Relaxed crystal structures

Y7HgS5 (Cmcm), relaxed in r2SCAN+rVV10:
{"group": "Cmcm", "cell": {"a": 3.914, "b": 12.918, "c": 23.424}, "sites": [["Y", "4c", 0, 0.4768, 0.25], ["Y", "8f", 0, 0.0917, 0.6088], ["Y", "8f", 0, 0.1783, 0.1735], ["Y", "8f", 0, 0.3635, 0.5356], ["Hg", "4c", 0, 0.7967, 0.25], ["S", "4a", 0, 0, 0], ["S", "8f", 0, 0.2732, 0.0702], ["S", "8f", 0, 0.4556, 0.6396]]}

Y3GeS2 (P-3m1), relaxed in r2SCAN+rVV10:
{"group": "P-3m1", "cell": {"a": 4.014, "c": 9.709}, "sites": [["Y", "1a", 0, 0, 0], ["Y", "2d", "1/3", "2/3", 0.3353], ["Ge", "1b", 0, 0, 0.5], ["S", "2d", "1/3", "2/3", 0.8411]]}

YPd3S4 (Pm-3n), relaxed in r2SCAN+rVV10:
{"group": "Pm-3n", "cell": {"a": 6.646}, "sites": [["Y", "2a", 0, 0, 0], ["Pd", "6c", 0.25, 0, 0.5], ["S", "8e", 0.25, 0.25, 0.25]]}

YHg (Pm-3m), relaxed in r2SCAN+rVV10:
{"group": "Pm-3m", "cell": {"a": 3.686}, "sites": [["Y", "1a", 0, 0, 0], ["Hg", "1b", 0.5, 0.5, 0.5]]}

CaHg (Pm-3m), relaxed in r2SCAN+rVV10:
{"group": "Pm-3m", "cell": {"a": 3.729}, "sites": [["Ca", "1a", 0, 0, 0], ["Hg", "1b", 0.5, 0.5, 0.5]]}

YAs (Fm-3m), relaxed in r2SCAN+rVV10:
{"group": "Fm-3m", "cell": {"a": 5.805}, "sites": [["Y", "4a", 0, 0, 0], ["As", "4b", 0.5, 0.5, 0.5]]}

Y4GeS3 (R-3m), relaxed in r2SCAN+rVV10:
{"group": "R-3m", "cell": {"a": 3.979, "c": 38.757}, "sites": [["Y", "6c", 0, 0, 0.1274], ["Y", "6c", 0, 0, 0.3753], ["Ge", "3a", 0, 0, 0], ["S", "3b", 0, 0, 0.5], ["S", "6c", 0, 0, 0.2472]]}

Y2AsS (R-3m), relaxed in r2SCAN+rVV10:
{"group": "R-3m", "cell": {"a": 4.014, "c": 19.524}, "sites": [["Y", "6c", 0, 0, 0.2497], ["As", "3a", 0, 0, 0], ["S", "3b", 0, 0, 0.5]]}

YScS2 (R-3m), relaxed in r2SCAN+rVV10:
{"group": "R-3m", "cell": {"a": 3.784, "c": 18.569}, "sites": [["Y", "3a", 0, 0, 0], ["Sc", "3b", 0, 0, 0.5], ["S", "6c", 0, 0, 0.2445]]}

Y3SiS2 (Immm), relaxed in r2SCAN+rVV10:
{"group": "Immm", "cell": {"a": 3.993, "b": 5.622, "c": 11.972}, "sites": [["Y", "2a", 0, 0, 0], ["Y", "4i", 0, 0, 0.3355], ["Si", "2d", 0.5, 0, 0.5], ["S", "4j", 0.5, 0, 0.1674]]}

Y4SiS3 (I4/mmm), relaxed in r2SCAN+rVV10:
{"group": "I4/mmm", "cell": {"a": 5.596, "c": 11.225}, "sites": [["Y", "4c", 0, 0.5, 0], ["Y", "4e", 0, 0, 0.2475], ["Si", "2a", 0, 0, 0], ["S", "2b", 0, 0, 0.5], ["S", "4d", 0, 0.5, 0.25]]}

Y5S7 (C2/m), relaxed in r2SCAN+rVV10:
{"group": "C2/m", "cell": {"a": 12.8, "b": 3.799, "c": 11.563, "beta": 104.71}, "sites": [["Y", "2a", 0, 0, 0], ["Y", "4i", 0.1121, 0, 0.4215], ["Y", "4i", 0.3007, 0, 0.1882], ["S", "2d", 0, 0.5, 0.5], ["S", "4i", 0.0411, 0, 0.785], ["S", "4i", 0.2591, 0, 0.6474], ["S", "4i", 0.3409, 0, 0.9485]]}
